Relaxed structures from a DFT study of these cases:
- tricarbonyl(trimethylenemethane)ruthenium adsorbed on bare NiSi(010), in the setting Pnma, whose b is the shortest axis
- the reaction Ru(tmm)(CO)3 → Ru(tmm)(CO)2* + CO* (with further changes of bonds; Ru(tmm)(CO)3 = tricarbonyl(trimethylenemethane)ruthenium) on bare NiSi(010), in the setting Pnma, whose b is the shortest axis

They can include metastable forms and reference structures, such as a clean host or a free molecule. Learned potentials proposed many of the starting structures, and made any amorphous part.

A slab (C7H6Ni40O3RuSi40), relaxed in r2SCAN+rVV10 with the first 32 atoms held:
97
Lattice="10.1792 0 0 0 11.0949 0 0 0 27.5" pbc="T T F"
Si 4.181 0.468 6
Si 9.271 0.468 6
Si 1.636 2.305 6
Si 6.726 2.305 6
Ni 5.048 3.819 6
Ni 10.138 3.819 6
Ni 2.504 4.502 6
Ni 7.593 4.502 6
Si 4.181 6.016 6
Si 9.271 6.016 6
Si 1.636 7.853 6
Si 6.726 7.853 6
Ni 5.048 9.367 6
Ni 10.138 9.367 6
Ni 2.504 10.049 6
Ni 7.593 10.049 6
Ni 2.586 1.046 7.674
Ni 7.676 1.046 7.674
Ni 0.041 1.728 7.674
Ni 5.131 1.728 7.674
Si 3.453 3.242 7.674
Si 8.543 3.242 7.674
Si 0.908 5.079 7.674
Si 5.998 5.079 7.674
Ni 2.586 6.593 7.674
Ni 7.676 6.593 7.674
Ni 0.041 7.276 7.674
Ni 5.131 7.276 7.674
Si 3.453 8.79 7.674
Si 8.543 8.79 7.674
Si 0.908 10.626 7.674
Si 5.998 10.626 7.674
Si 4.182 5.833 9.177
Si 9.263 5.825 9.177
Si 1.625 8.046 9.181
Si 6.724 8.043 9.174
Ni 7.573 10.156 9.348
Si 4.182 0.582 9.442
Si 9.253 0.57 9.405
Si 1.624 2.202 9.417
Si 6.712 2.193 9.425
Ni 5.032 3.711 9.364
Ni 10.113 3.711 9.386
Ni 2.472 4.393 9.362
Ni 7.556 4.384 9.374
Ni 5.017 9.476 9.363
Ni 10.092 9.488 9.386
Ni 2.487 10.161 9.375
Ni 2.582 6.613 10.58
Ni 7.666 6.617 10.575
Ni 0.014 7.266 10.575
Ni 5.129 7.256 10.59
Si 0.875 5.185 10.884
Si 5.974 5.154 10.891
Si 3.423 8.703 10.889
Si 8.472 8.728 10.931
Ni 2.549 1.094 11.239
Ni 7.665 1.081 11.218
Ni 0 1.69 11.197
Si 3.541 3.297 11.168
Si 8.505 3.276 11.208
Si 6.099 10.53 11.185
Si 0.921 10.574 11.192
Ni 5.129 1.657 11.294
Si 1.583 2.798 12.535
Ni 2.491 4.948 12.456
Ni 7.539 4.953 12.489
Si 9.34 6.428 12.54
Si 6.797 7.41 12.548
Si 1.712 7.451 12.535
Ni 5.016 8.915 12.477
Ni 10.096 8.915 12.471
Ni 5.013 4.184 12.594
Ni 10.049 4.196 12.552
Si 4.286 6.41 12.557
Ni 2.432 9.676 12.583
Si 4.139 11.092 12.578
Si 9.232 0.05 12.684
Ni 7.524 9.639 12.72
Si 6.698 2.643 12.809
C 9.24 0.756 14.499
H 9.754 1.709 14.608
C 7.038 2.074 14.634
H 7.701 9.666 14.571
C 7.793 0.807 14.862
C 7.185 10.588 14.919
H 6.047 2.008 15.096
H 7.56 2.912 15.104
H 6.122 10.489 15.094
H 9.804 11.03 15.053
Ru 8.479 11.052 16.651
C 9.11 9.314 17.305
C 9.48 1.191 17.719
O 9.404 8.292 17.722
C 7.041 0.128 17.799
O 10.054 1.949 18.358
O 6.132 0.223 18.494

A slab (C7H6Ni40O3RuSi40), relaxed in r2SCAN+rVV10 with the first 32 atoms held:
97
Lattice="10.1792 0 0 0 11.0949 0 0 0 27.5" pbc="T T F"
Si 4.181 0.468 6
Si 9.271 0.468 6
Si 1.636 2.305 6
Si 6.726 2.305 6
Ni 5.048 3.819 6
Ni 10.138 3.819 6
Ni 2.504 4.502 6
Ni 7.593 4.502 6
Si 4.181 6.016 6
Si 9.271 6.016 6
Si 1.636 7.853 6
Si 6.726 7.853 6
Ni 5.048 9.367 6
Ni 10.138 9.367 6
Ni 2.504 10.049 6
Ni 7.593 10.049 6
Ni 2.586 1.046 7.674
Ni 7.676 1.046 7.674
Ni 0.041 1.728 7.674
Ni 5.131 1.728 7.674
Si 3.453 3.242 7.674
Si 8.543 3.242 7.674
Si 0.908 5.079 7.674
Si 5.998 5.079 7.674
Ni 2.586 6.593 7.674
Ni 7.676 6.593 7.674
Ni 0.041 7.276 7.674
Ni 5.131 7.276 7.674
Si 3.453 8.79 7.674
Si 8.543 8.79 7.674
Si 0.908 10.626 7.674
Si 5.998 10.626 7.674
Si 4.192 5.834 9.196
Si 9.221 5.833 9.184
Si 6.744 7.977 9.209
Si 1.643 8.054 9.162
Ni 5.032 9.458 9.327
Ni 7.579 10.111 9.347
Ni 2.496 10.172 9.338
Si 4.192 0.583 9.435
Si 9.235 0.578 9.413
Si 1.62 2.223 9.412
Si 6.7 2.21 9.415
Ni 5.021 3.722 9.387
Ni 10.101 3.726 9.401
Ni 2.485 4.397 9.391
Ni 7.524 4.393 9.391
Ni 10.108 9.494 9.375
Ni 0.037 7.276 10.534
Ni 2.582 6.642 10.595
Ni 5.12 7.275 10.588
Ni 7.657 6.561 10.72
Si 0.886 5.189 10.873
Si 8.502 8.691 10.897
Si 3.43 8.756 10.878
Si 5.942 5.133 11.014
Si 5.998 10.559 11.135
Ni 2.576 1.144 11.223
Ni 7.64 1.054 11.15
Ni 10.149 1.712 11.229
Si 1.022 10.578 11.153
Ni 5.129 1.654 11.277
Si 8.382 3.295 11.263
Si 3.69 3.412 11.3
Ni 10.126 8.923 12.447
Si 1.582 2.813 12.474
Ni 10.016 4.165 12.501
Ni 2.461 4.978 12.477
Si 9.43 6.411 12.475
Si 4.161 6.604 12.513
Si 6.778 7.55 12.55
Ni 4.981 8.945 12.524
Si 9.242 11.07 12.483
Si 1.717 7.472 12.577
Ni 2.458 9.683 12.618
Ni 7.508 9.718 12.555
Si 4.147 0.056 12.665
Si 6.587 2.734 12.924
Ni 7.5 5.21 12.915
Ni 4.954 4.469 12.973
H 8.372 1.583 14.236
H 6.877 0.625 14.314
C 7.286 1.639 14.369
C 4.271 4.57 14.778
C 7.603 5.759 14.837
Ru 6.243 4.304 15.18
O 3.225 4.648 15.295
O 8.282 6.521 15.405
H 4.873 1.786 15.603
C 6.965 2.311 15.662
H 8.882 3.293 15.813
C 5.63 2.361 16.128
C 7.889 3.211 16.243
C 5.87 5.228 16.786
H 5.427 2.559 17.173
H 7.811 3.465 17.292
O 5.62 5.808 17.739

A slab (C7H6Ni40O3RuSi40), relaxed in r2SCAN+rVV10 with the first 32 atoms held:
97
Lattice="10.1792 0 0 0 11.0949 0 0 0 27.5" pbc="T T F"
Si 4.181 0.468 6
Si 9.271 0.468 6
Si 1.636 2.305 6
Si 6.726 2.305 6
Ni 5.048 3.819 6
Ni 10.138 3.819 6
Ni 2.504 4.502 6
Ni 7.593 4.502 6
Si 4.181 6.016 6
Si 9.271 6.016 6
Si 1.636 7.853 6
Si 6.726 7.853 6
Ni 5.048 9.367 6
Ni 10.138 9.367 6
Ni 2.504 10.049 6
Ni 7.593 10.049 6
Ni 2.586 1.046 7.674
Ni 7.676 1.046 7.674
Ni 0.041 1.728 7.674
Ni 5.131 1.728 7.674
Si 3.453 3.242 7.674
Si 8.543 3.242 7.674
Si 0.908 5.079 7.674
Si 5.998 5.079 7.674
Ni 2.586 6.593 7.674
Ni 7.676 6.593 7.674
Ni 0.041 7.276 7.674
Ni 5.131 7.276 7.674
Si 3.453 8.79 7.674
Si 8.543 8.79 7.674
Si 0.908 10.626 7.674
Si 5.998 10.626 7.674
Si 4.156 5.83 9.183
Si 9.28 5.829 9.184
Si 1.633 8.038 9.18
Si 6.727 8.039 9.171
Ni 7.591 10.153 9.337
Si 4.176 0.573 9.418
Si 9.29 0.578 9.413
Si 1.616 2.204 9.405
Si 6.702 2.24 9.373
Ni 5.011 3.714 9.39
Ni 10.119 3.719 9.381
Ni 2.447 4.381 9.395
Ni 7.563 4.407 9.364
Ni 5.016 9.475 9.372
Ni 10.111 9.493 9.399
Ni 2.483 10.153 9.38
Ni 2.546 6.592 10.602
Ni 7.676 6.615 10.584
Ni 0.037 7.264 10.588
Ni 5.129 7.253 10.58
Si 5.973 5.166 10.884
Si 3.41 8.669 10.883
Si 8.504 8.72 10.897
Si 0.825 5.118 11
Ni 7.678 1.116 11.072
Ni 2.552 1.076 11.18
Si 3.453 3.268 11.193
Si 8.622 3.345 11.189
Si 6.152 10.549 11.154
Si 0.874 10.621 11.234
Ni 0.026 1.706 11.256
Ni 5.116 1.669 11.257
Ni 5.046 8.918 12.432
Ni 2.479 4.917 12.485
Ni 7.556 4.932 12.464
Si 4.281 6.359 12.522
Si 9.309 6.454 12.484
Ni 10.075 8.973 12.506
Si 4.165 11.039 12.455
Si 6.725 2.658 12.634
Ni 5.017 4.132 12.558
Si 6.795 7.394 12.575
Si 1.69 7.457 12.551
Ni 7.54 9.617 12.648
Ni 2.423 9.675 12.55
Si 9.101 0.179 12.757
Si 1.66 2.673 12.794
Ni 10.067 4.184 12.923
C 8.689 1.59 14.11
O 7.425 1.956 14.055
H 2.328 0.741 14.296
H 3.478 2.093 14.319
C 2.419 1.82 14.421
C 9.649 4.587 14.736
Ru 10.015 2.562 15.114
O 9.424 5.489 15.44
H 2.318 4.307 15.512
C 1.875 2.224 15.753
H 1.048 0.241 16.088
C 1.822 3.558 16.118
C 1.015 1.276 16.411
C 8.819 2.732 16.489
H 1.485 3.855 17.103
O 8.045 2.854 17.327
H 0.783 1.42 17.46

A slab (C7H6Ni40O3RuSi40), relaxed in r2SCAN+rVV10 with the first 32 atoms held:
97
Lattice="10.1792 0 0 0 11.0949 0 0 0 27.5" pbc="T T F"
Si 4.181 0.468 6
Si 9.271 0.468 6
Si 1.636 2.305 6
Si 6.726 2.305 6
Ni 5.048 3.819 6
Ni 10.138 3.819 6
Ni 2.504 4.502 6
Ni 7.593 4.502 6
Si 4.181 6.016 6
Si 9.271 6.016 6
Si 1.636 7.853 6
Si 6.726 7.853 6
Ni 5.048 9.367 6
Ni 10.138 9.367 6
Ni 2.504 10.049 6
Ni 7.593 10.049 6
Ni 2.586 1.046 7.674
Ni 7.676 1.046 7.674
Ni 0.041 1.728 7.674
Ni 5.131 1.728 7.674
Si 3.453 3.242 7.674
Si 8.543 3.242 7.674
Si 0.908 5.079 7.674
Si 5.998 5.079 7.674
Ni 2.586 6.593 7.674
Ni 7.676 6.593 7.674
Ni 0.041 7.276 7.674
Ni 5.131 7.276 7.674
Si 3.453 8.79 7.674
Si 8.543 8.79 7.674
Si 0.908 10.626 7.674
Si 5.998 10.626 7.674
Si 4.153 5.815 9.179
Si 9.274 5.817 9.166
Si 1.642 8.032 9.174
Si 6.714 8.061 9.16
Ni 10.11 9.473 9.347
Si 9.279 0.585 9.435
Si 1.619 2.187 9.428
Si 6.703 2.207 9.415
Ni 5.008 3.699 9.421
Ni 10.122 3.708 9.363
Ni 2.443 4.368 9.399
Ni 7.555 4.396 9.35
Ni 5.013 9.495 9.377
Ni 2.496 10.151 9.359
Ni 7.581 10.173 9.356
Si 4.176 0.602 9.45
Ni 7.667 6.633 10.53
Ni 2.544 6.583 10.595
Ni 0.032 7.255 10.552
Ni 5.114 7.258 10.567
Si 5.974 5.179 10.877
Si 3.401 8.678 10.884
Si 8.512 8.715 10.878
Si 0.808 5.111 10.982
Ni 2.564 1.076 11.209
Ni 7.667 1.125 11.209
Si 3.396 3.264 11.241
Si 8.648 3.356 11.154
Si 0.962 10.545 11.158
Si 6.096 10.563 11.174
Ni 0.04 1.655 11.288
Ni 5.109 1.678 11.337
Ni 7.564 5.045 12.449
Ni 4.994 4.162 12.546
Ni 2.417 4.931 12.524
Si 4.249 6.379 12.519
Si 9.348 6.468 12.481
Si 6.796 7.415 12.526
Ni 5.021 8.902 12.455
Ni 10.107 8.895 12.482
Si 4.144 11.041 12.544
Si 6.784 2.798 12.645
Si 1.729 7.421 12.561
Ni 2.43 9.636 12.596
Ni 7.537 9.629 12.618
Si 9.231 11.076 12.592
Si 1.534 2.709 12.904
Ni 9.954 4.165 12.886
O 7.726 2.696 14.17
C 8.791 3.412 14.244
H 2.125 0.768 14.346
C 2.204 1.849 14.488
H 3.268 2.1 14.535
H 10.049 0.893 15.347
Ru 10.084 3.806 15.59
C 0.096 5.713 15.656
C 1.513 2.226 15.762
O 0.191 6.846 15.8
C 0.242 1.646 16.037
H 2.876 3.804 16.281
C 1.974 3.276 16.564
H 10.116 1.5 17.065
C 8.985 3.798 17.082
H 1.687 3.334 17.606
O 8.242 3.774 17.96

A slab (C7H6Ni40O3RuSi40), relaxed in r2SCAN+rVV10 with the first 32 atoms held:
97
Lattice="10.1792 0 0 0 11.0949 0 0 0 27.5" pbc="T T F"
Si 4.181 0.468 6
Si 9.271 0.468 6
Si 1.636 2.305 6
Si 6.726 2.305 6
Ni 5.048 3.819 6
Ni 10.138 3.819 6
Ni 2.504 4.502 6
Ni 7.593 4.502 6
Si 4.181 6.016 6
Si 9.271 6.016 6
Si 1.636 7.853 6
Si 6.726 7.853 6
Ni 5.048 9.367 6
Ni 10.138 9.367 6
Ni 2.504 10.049 6
Ni 7.593 10.049 6
Ni 2.586 1.046 7.674
Ni 7.676 1.046 7.674
Ni 0.041 1.728 7.674
Ni 5.131 1.728 7.674
Si 3.453 3.242 7.674
Si 8.543 3.242 7.674
Si 0.908 5.079 7.674
Si 5.998 5.079 7.674
Ni 2.586 6.593 7.674
Ni 7.676 6.593 7.674
Ni 0.041 7.276 7.674
Ni 5.131 7.276 7.674
Si 3.453 8.79 7.674
Si 8.543 8.79 7.674
Si 0.908 10.626 7.674
Si 5.998 10.626 7.674
Si 9.239 0.489 9.347
Si 1.641 2.309 9.326
Ni 10.119 3.794 9.307
Si 4.185 5.986 9.324
Si 9.232 5.962 9.292
Si 6.721 7.844 9.342
Si 1.647 7.903 9.299
Ni 5.043 9.372 9.344
Ni 7.578 10.06 9.35
Si 4.187 0.488 9.369
Si 6.716 2.271 9.368
Ni 5.06 3.804 9.357
Ni 2.496 4.487 9.358
Ni 7.562 4.482 9.351
Ni 10.127 9.4 9.355
Ni 2.495 10.078 9.354
Ni 2.554 6.59 10.946
Ni 0.037 7.265 10.853
Ni 0.058 1.749 10.955
Si 3.507 3.239 11.006
Si 8.528 3.239 11.02
Si 0.872 5.049 10.975
Ni 5.126 7.249 10.971
Si 3.427 8.734 10.986
Si 8.54 8.753 10.963
Si 6.013 10.633 11.029
Si 0.892 10.685 11.038
Ni 2.567 1.087 11.055
Ni 7.667 1.092 11.109
Ni 5.142 1.702 11.108
Si 6.041 5.075 11.056
Ni 7.691 6.574 11.052
Si 4.11 0.27 12.55
Ni 2.47 4.529 12.475
Si 9.412 5.983 12.55
Ni 4.992 9.307 12.507
Ni 10.071 9.36 12.491
Ni 2.409 9.937 12.529
Ni 7.596 10.027 12.503
Ni 10.091 3.776 12.627
Ni 5.006 3.884 12.565
Si 4.157 6.005 12.617
Si 1.553 7.808 12.627
Si 6.752 7.954 12.59
Si 9.267 0.461 12.665
Si 1.752 2.422 12.715
Ni 7.6 4.508 12.744
Si 6.659 2.31 12.828
C 10.029 1.978 13.611
O 1.15 1.646 14.098
H 6.413 0.372 14.446
C 6.35 1.447 14.631
C 7.763 4.983 14.612
Ru 8.671 3.131 14.755
H 5.315 1.71 14.865
O 7.414 5.896 15.248
H 8.764 0.355 15.438
C 7.238 1.867 15.751
C 10.015 3.723 15.853
C 8.517 1.276 15.954
H 6.121 3.665 16.14
C 7.026 3.113 16.361
O 0.69 4.104 16.52
H 9.014 1.421 16.906
H 7.533 3.37 17.283

A slab (C7H6Ni40O3RuSi40), relaxed in r2SCAN+rVV10 with the first 32 atoms held:
97
Lattice="10.1792 0 0 0 11.0949 0 0 0 27.5" pbc="T T F"
Si 4.181 0.468 6
Si 9.271 0.468 6
Si 1.636 2.305 6
Si 6.726 2.305 6
Ni 5.048 3.819 6
Ni 10.138 3.819 6
Ni 2.504 4.502 6
Ni 7.593 4.502 6
Si 4.181 6.016 6
Si 9.271 6.016 6
Si 1.636 7.853 6
Si 6.726 7.853 6
Ni 5.048 9.367 6
Ni 10.138 9.367 6
Ni 2.504 10.049 6
Ni 7.593 10.049 6
Ni 2.586 1.046 7.674
Ni 7.676 1.046 7.674
Ni 0.041 1.728 7.674
Ni 5.131 1.728 7.674
Si 3.453 3.242 7.674
Si 8.543 3.242 7.674
Si 0.908 5.079 7.674
Si 5.998 5.079 7.674
Ni 2.586 6.593 7.674
Ni 7.676 6.593 7.674
Ni 0.041 7.276 7.674
Ni 5.131 7.276 7.674
Si 3.453 8.79 7.674
Si 8.543 8.79 7.674
Si 0.908 10.626 7.674
Si 5.998 10.626 7.674
Si 4.18 5.825 9.182
Si 9.245 5.828 9.177
Si 1.637 8.046 9.17
Si 6.734 8.005 9.188
Ni 5.023 9.474 9.339
Ni 2.495 10.169 9.342
Si 4.187 0.594 9.443
Si 9.245 0.573 9.408
Si 1.623 2.216 9.416
Si 6.699 2.213 9.411
Ni 5.017 3.718 9.387
Ni 10.103 3.719 9.4
Ni 2.476 4.391 9.391
Ni 7.53 4.392 9.37
Ni 10.109 9.485 9.378
Ni 7.578 10.124 9.356
Ni 2.579 6.629 10.591
Ni 7.654 6.563 10.642
Ni 0.037 7.261 10.567
Ni 5.117 7.272 10.559
Si 0.879 5.18 10.893
Si 3.423 8.744 10.882
Si 8.503 8.676 10.888
Si 5.926 5.139 10.987
Ni 7.638 1.072 11.149
Si 6.011 10.567 11.148
Ni 2.578 1.137 11.228
Ni 10.153 1.704 11.221
Si 8.422 3.301 11.234
Si 1.031 10.565 11.164
Ni 5.128 1.667 11.303
Si 3.666 3.404 11.293
Si 1.572 2.81 12.48
Ni 10.017 4.177 12.536
Ni 2.467 4.98 12.487
Si 9.356 6.409 12.52
Si 4.189 6.584 12.496
Si 6.787 7.489 12.509
Ni 4.998 8.927 12.503
Ni 10.121 8.919 12.451
Si 9.231 11.056 12.459
Si 1.71 7.45 12.567
Ni 2.461 9.659 12.631
Ni 7.509 9.681 12.558
Si 4.145 0.033 12.662
Ni 7.483 5.027 12.699
Si 6.632 2.755 12.899
Ni 4.968 4.425 12.971
H 8.449 1.731 14.227
H 7.016 0.684 14.29
C 7.362 1.721 14.348
C 4.257 4.624 14.762
O 3.181 4.704 15.218
C 7.162 6.049 15.239
Ru 6.201 4.399 15.329
H 4.929 1.735 15.449
C 6.981 2.35 15.642
O 7.73 6.999 15.558
H 8.864 3.364 15.906
C 5.631 2.306 16.05
C 7.864 3.237 16.305
C 5.639 4.96 17.028
H 5.37 2.417 17.094
H 7.766 3.4 17.37
O 5.268 5.335 18.043

A slab (C7H6Ni40O3RuSi40), relaxed in r2SCAN+rVV10 with the first 32 atoms held:
97
Lattice="10.1792 0 0 0 11.0949 0 0 0 27.5" pbc="T T F"
Si 4.181 0.468 6
Si 9.271 0.468 6
Si 1.636 2.305 6
Si 6.726 2.305 6
Ni 5.048 3.819 6
Ni 10.138 3.819 6
Ni 2.503 4.502 6
Ni 7.593 4.502 6
Si 4.181 6.016 6
Si 9.271 6.016 6
Si 1.636 7.853 6
Si 6.726 7.853 6
Ni 5.048 9.367 6
Ni 10.138 9.367 6
Ni 2.503 10.049 6
Ni 7.593 10.049 6
Ni 2.586 1.045 7.674
Ni 7.676 1.045 7.674
Ni 0.041 1.728 7.674
Ni 5.131 1.728 7.674
Si 3.453 3.242 7.674
Si 8.543 3.242 7.674
Si 0.908 5.079 7.674
Si 5.998 5.079 7.674
Ni 2.586 6.593 7.674
Ni 7.676 6.593 7.674
Ni 0.041 7.276 7.674
Ni 5.131 7.276 7.674
Si 3.453 8.79 7.674
Si 8.543 8.79 7.674
Si 0.908 10.626 7.674
Si 5.998 10.626 7.674
Si 4.151 5.864 9.194
Si 9.285 5.851 9.213
Si 1.652 7.958 9.235
Si 6.734 8.03 9.195
Ni 2.452 4.427 9.332
Ni 10.118 9.432 9.33
Si 4.155 0.563 9.405
Si 9.26 0.55 9.412
Si 1.62 2.22 9.398
Si 6.718 2.22 9.415
Ni 5.033 3.743 9.368
Ni 10.118 3.731 9.362
Ni 7.578 4.405 9.386
Ni 5.019 9.489 9.394
Ni 2.488 10.114 9.36
Ni 7.565 10.155 9.39
Ni 7.682 6.616 10.649
Ni 5.133 7.275 10.593
Ni 0.045 7.241 10.665
Ni 2.586 6.562 10.757
Si 5.978 5.18 10.909
Si 3.426 8.71 10.921
Si 8.533 8.717 10.897
Si 0.895 5.087 11.001
Si 3.447 3.376 11.127
Si 0.943 10.557 11.119
Ni 2.554 1.077 11.188
Ni 7.633 1.109 11.238
Ni 0.033 1.667 11.202
Ni 5.06 1.732 11.181
Si 8.69 3.345 11.22
Si 5.929 10.645 11.235
Si 6.662 2.779 12.51
Ni 7.582 4.918 12.505
Si 4.338 6.433 12.547
Ni 4.978 8.979 12.506
Ni 10.102 8.987 12.5
Ni 7.511 9.75 12.538
Si 9.229 0.056 12.59
Si 1.691 2.636 12.602
Ni 4.958 4.182 12.569
Si 9.355 6.375 12.578
Si 1.679 7.508 12.605
Si 6.804 7.537 12.562
Ni 2.411 9.704 12.587
Si 4.017 0.19 12.783
Ni 10.132 4.135 12.871
Ni 2.458 5.08 12.855
C 9.747 3.25 14.493
C 4.185 0.919 14.561
H 5.116 1.491 14.594
C 2.465 5.288 14.791
H 1.396 0.453 14.88
Ru 1.67 3.391 14.856
O 8.855 2.758 15.061
H 4.359 0.028 15.18
C 3.124 1.676 15.326
C 1.774 1.251 15.517
O 2.857 6.109 15.519
H 4.436 3.322 15.786
C 3.486 2.855 16.028
H 1.354 1.259 16.516
C 0.95 3.945 16.567
H 3.175 2.984 17.057
O 0.469 4.229 17.563
